Relaxed point defects in W15Li13N28 (R-3)

Each is one defect in a periodic cell, named by the atoms that it adds and removes. Nearby atoms may have rearranged, and its site needn't be the most stable one. Unless it was free, the lattice is the bulk crystal's, which may come from another functional.

One N vacancy (Li78N167W90), relaxed in r2SCAN:
335
Lattice="0 13.597 0 -11.7753 -6.7985 0 15.7004 4.5323 20.4781" pbc="T T T"
Li -10.181 -2.05 0.032
Li -4.924 -0.918 0.031
W -0.017 0.147 0.037
Li -8.883 5.857 0.05
Li -4.584 9.891 0.041
Li -2.288 11.577 0.044
Li -8.535 3.053 0.114
Li -0.7 3.125 0.055
Li -6.278 4.739 0.058
Li -1.023 5.881 0.063
W -7.869 0.03 0.164
W -3.983 6.876 0.177
N -6.689 -1.364 1.116
N -9.632 -0.377 1.119
N -1.717 -0.322 1.13
N 0.537 1.741 1.12
N -5.73 6.465 1.1
N -3.379 8.572 1.135
N -7.288 1.641 1.342
N -2.286 2.6 1.341
N -2.82 5.528 1.326
N -10.69 5.557 1.33
N -8.989 -3.25 1.44
N -3.937 -2.223 1.422
N -4.512 0.679 1.425
N -10.136 2.564 1.401
N -0.072 4.574 1.432
N -8.452 7.503 1.448
N -0.606 7.512 1.428
N -6.197 9.402 1.386
N -1.113 10.395 1.399
N -5.081 3.544 1.454
N -7.945 4.578 1.461
W -7.777 -4.495 2.343
W -3.805 2.264 2.317
W 0.017 9.153 2.31
W -5.69 -2.375 2.516
W -8.337 -1.426 2.509
W -3.163 -0.658 2.528
W -8.99 1.123 2.543
W -1.017 1.153 2.503
W 1.038 3.073 2.518
W -7.116 6.141 2.483
W 0.776 6.133 2.516
W -2.388 7.281 2.534
W -4.955 7.926 2.487
W -6.218 0.165 2.571
W 1.513 0.482 2.56
W -4.619 5.295 2.551
W -2.965 9.892 2.562
W -0.708 12.13 2.63
W -6.781 3.05 2.701
W -9.603 4.485 2.66
W -1.704 4.45 2.671
N -7.265 -2.912 3.626
N -2.835 0.988 3.635
N -8.493 2.993 3.618
N -0.63 2.992 3.612
N -3.339 3.864 3.598
N 1.678 4.851 3.646
N -6.755 7.746 3.624
N -4.524 9.72 3.639
N 0.569 10.65 3.636
N -5.009 -0.956 3.747
N -5.646 1.962 3.694
N 2.205 1.989 3.73
N -6.202 4.771 3.716
N -1.074 5.891 3.682
N 1.113 7.767 3.659
N -1.7 8.766 3.679
N 2.826 12.677 3.71
N -2.269 -2.011 3.755
N -3.878 6.706 3.847
N 0.044 -0.06 3.912
N -7.804 0.12 3.885
Li -6.214 -4.239 4.954
Li -4.479 0.696 5.029
Li -2.279 2.55 4.998
Li -4.959 3.514 5.015
Li 2.869 3.549 4.989
Li -0.529 7.53 4.951
Li 1.632 9.35 5.019
Li -1.107 10.312 5.011
Li 3.365 14.312 4.997
Li -3.898 -2.209 5.079
Li 0.064 4.491 5.109
Li 3.941 11.356 5.142
Li -6.745 -1.251 5.205
Li -2.874 5.54 5.213
Li -5.567 6.501 5.19
Li 2.323 6.484 5.207
Li -3.378 8.335 5.175
Li -1.624 -0.3 5.295
Li -7.278 1.536 5.282
Li 0.609 1.523 5.29
Li 1.038 12.331 5.315
N 4.042 2.245 6.348
N -3.937 2.339 6.304
N -0.057 8.965 6.356
N -5.622 -2.53 6.546
N -1.629 4.312 6.472
N 3.346 5.16 6.533
N 0.634 6.131 6.538
N -2.906 9.991 6.518
N 4.56 12.858 6.524
N -0.603 -1.64 6.628
N -3.327 -0.685 6.579
N -6.151 0.298 6.56
N 1.707 0.269 6.637
N -1.073 1.301 6.631
N 1.101 3.207 6.582
N -4.508 5.181 6.567
N -2.262 7.08 6.574
N -5.007 8.092 6.575
N 2.83 8.107 6.561
N 5.015 9.984 6.593
N 2.246 11.022 6.576
W -4.694 -3.836 7.519
W -0.97 5.963 7.512
W -3.226 3.734 7.629
W -1.63 8.879 7.639
W 5.752 11.437 7.578
W 4.9 14.515 7.648
W -2.138 -2.125 7.723
W -4.876 -0.796 7.698
W -2.913 1.125 7.714
W -5.394 1.834 7.71
W 2.45 1.942 7.726
W -0.779 2.928 7.713
W 4.296 3.812 7.67
W 1.748 4.628 7.683
W 1.171 7.953 7.69
W 3.17 9.788 7.697
W 0.483 10.489 7.736
W 2.919 12.782 7.733
W -3.885 6.809 7.915
W 3.962 6.823 7.89
W 0.001 0.013 7.997
N -3.955 -2.315 8.78
N -0.037 4.562 8.775
N -2.806 5.507 8.785
N 4.997 5.483 8.788
N 2.272 6.511 8.78
N -3.364 8.386 8.821
N 4.532 8.36 8.82
N 3.974 11.312 8.794
N 6.199 13.252 8.786
N 1.122 -1.291 8.865
N -1.654 -0.365 8.875
N 0.537 1.6 8.885
N 5.612 2.585 8.87
N -0.554 7.428 8.87
N 6.781 10.324 8.949
N -4.434 0.524 9.134
N 3.35 0.554 9.11
N -2.254 2.562 9.116
N 2.684 3.616 9.093
N 1.823 9.452 9.1
N -1.176 10.391 9.104
W 3.939 2.291 10.028
W 0.046 9.008 10.021
Li -2.955 -3.634 10.139
Li -1.657 4.34 10.126
Li 6.211 4.32 10.123
Li 0.653 6.027 10.133
Li 4.887 9.994 10.123
Li 4.63 12.823 10.129
Li -3.282 -0.811 10.23
Li -0.701 -1.715 10.284
Li 1.826 0.208 10.296
Li -1.121 1.47 10.272
Li 0.976 3.214 10.254
Li 3.272 5.291 10.282
Li 5.533 6.936 10.278
Li -2.289 7.006 10.286
Li 2.944 8.074 10.291
W 7.776 9.003 10.289
Li 2.315 11.114 10.25
Li 7.254 12.061 10.258
Li 6.848 14.869 10.277
N 5.055 1.02 11.324
N 4.507 3.864 11.298
N 1.114 7.737 11.299
N -1.619 8.702 11.343
N 6.048 8.702 11.325
N 8.392 10.676 11.371
N -2.781 0.955 11.58
N 2.269 1.923 11.55
N 7.302 2.902 11.56
N -1.112 5.799 11.572
N 3.912 6.778 11.626
N 0.546 10.651 11.557
N 5.604 11.632 11.559
N 7.858 13.581 11.577
N -2.262 -1.886 11.71
N -0.491 2.885 11.714
N 1.659 4.828 11.673
N 6.756 5.799 11.662
N 3.356 9.723 11.677
N 2.764 12.543 11.71
W 7.684 4.374 12.603
W -0.016 4.742 12.628
W 4.12 11.263 12.595
W 5.41 2.582 12.738
W 4.889 5.303 12.731
W 2.159 6.682 12.747
W -0.442 7.583 12.741
W 7.207 7.582 12.749
W 6.819 10.153 12.723
W -1.201 -3.461 12.815
W 3.587 0.67 12.794
W 3.006 3.576 12.792
W 4.69 8.352 12.751
W 1.621 9.179 12.791
W 9.439 9.568 12.834
W 8.781 12.131 12.774
W 6.117 13.521 12.752
W 8.667 15.11 12.766
W 1.224 -1.586 12.948
W 0.734 1.829 12.951
W 9.835 6.47 12.965
N -0.578 -1.505 13.744
N 1.577 0.215 13.691
N -0.979 1.226 13.721
N 6.772 1.289 13.898
N 8.916 3.259 13.904
N 6.179 4.237 13.902
N 0.597 6.106 13.946
N 5.591 7.082 13.935
N 5.02 10.009 13.886
N 10.163 11.018 13.941
N 7.254 11.972 13.878
N 4.484 12.873 13.919
N 9.524 13.86 13.904
N 1.173 3.233 14.012
N 3.346 5.205 13.971
N 8.379 6.184 14.008
N 2.863 8.078 13.978
N 2.227 10.943 14.004
N 3.828 2.203 14.116
N 7.956 8.972 14.089
N 0.017 9.159 14.103
Li 7.269 2.928 15.248
Li 5.582 11.58 15.236
Li 10.621 12.663 15.246
Li 2.92 -1.07 15.345
Li 1.699 4.866 15.292
Li 6.673 5.807 15.293
Li 3.947 6.749 15.305
Li 3.392 9.674 15.274
Li 0.037 -0.023 15.364
Li 5.033 0.943 15.422
Li 4.466 3.898 15.386
Li 9.406 4.758 15.354
Li 11.248 9.829 15.394
Li 7.868 13.533 15.369
Li 2.352 2.008 15.542
Li 1.079 7.769 15.452
Li 6.207 8.746 15.452
Li 8.381 10.624 15.483
Li 10.165 15.554 15.488
Li 0.56 -3.047 15.554
Li 8.87 7.783 15.561
N 7.783 4.461 16.592
N 3.9 11.24 16.583
N 1.092 -1.321 16.725
N 10.658 3.585 16.743
N 4.952 5.485 16.734
N 12.396 8.354 16.706
N 6.729 10.378 16.689
N 11.828 11.278 16.748
N 8.934 12.295 16.739
N 8.464 1.601 16.776
N 5.624 2.558 16.813
N 2.839 3.587 16.797
N 10.101 6.547 16.833
N 7.248 7.478 16.842
N 4.52 8.382 16.793
N 1.684 9.344 16.85
N 11.219 14.253 16.778
N 3.351 0.684 16.886
N 2.251 6.546 16.873
N 9.52 9.353 16.873
N 6.193 13.355 16.904
W 2.991 8.288 17.844
W 2.33 -2.442 17.913
W 7.011 1.348 17.907
W 9.009 3.476 17.904
W 6.184 4.402 17.919
W 3.101 5.159 17.886
W 10.951 5.202 17.921
W 13.508 6.9 17.93
W 10.835 8.298 17.909
W 5.131 10.248 17.889
W 10.16 11.167 17.918
W 7.09 11.886 17.939
W 12.153 12.84 17.935
W 9.666 13.722 17.949
W 4.393 -0.813 17.995
W 4.186 2.228 17.99
W 8.306 5.985 17.961
W 5.667 6.898 17.988
W 12.971 9.869 18.033
W 7.893 8.925 18.12
W 11.822 15.861 18.155
N 10.123 1.984 19.018
N 4.442 3.885 19.047
N 12.316 3.899 19.045
N 3.918 6.824 19.038
N 11.763 6.867 19.046
N 6.19 8.794 19.046
N 8.367 10.697 19.027
N 5.035 1.013 19.112
N 8.981 7.807 19.122
N 13.998 8.798 19.124
N 7.856 13.657 19.074
N 12.863 14.612 19.079
N 7.326 2.958 19.162
N 3.403 9.747 19.174
N 13.4 11.662 19.241
N 11.253 9.804 19.255
N 9.511 4.934 19.372
N 6.77 5.854 19.402
N 14.525 5.886 19.365
N 5.627 11.692 19.375
N 10.62 12.66 19.388
Li 6.239 -0.171 20.426
Li 8.489 1.575 20.381
Li 4.858 5.51 20.404
Li 12.71 5.485 20.401
Li 10.135 6.617 20.434
Li 4.544 8.415 20.406
Li 8.777 12.31 20.393
Li 14.075 13.448 20.38
Li 12.322 8.372 20.468
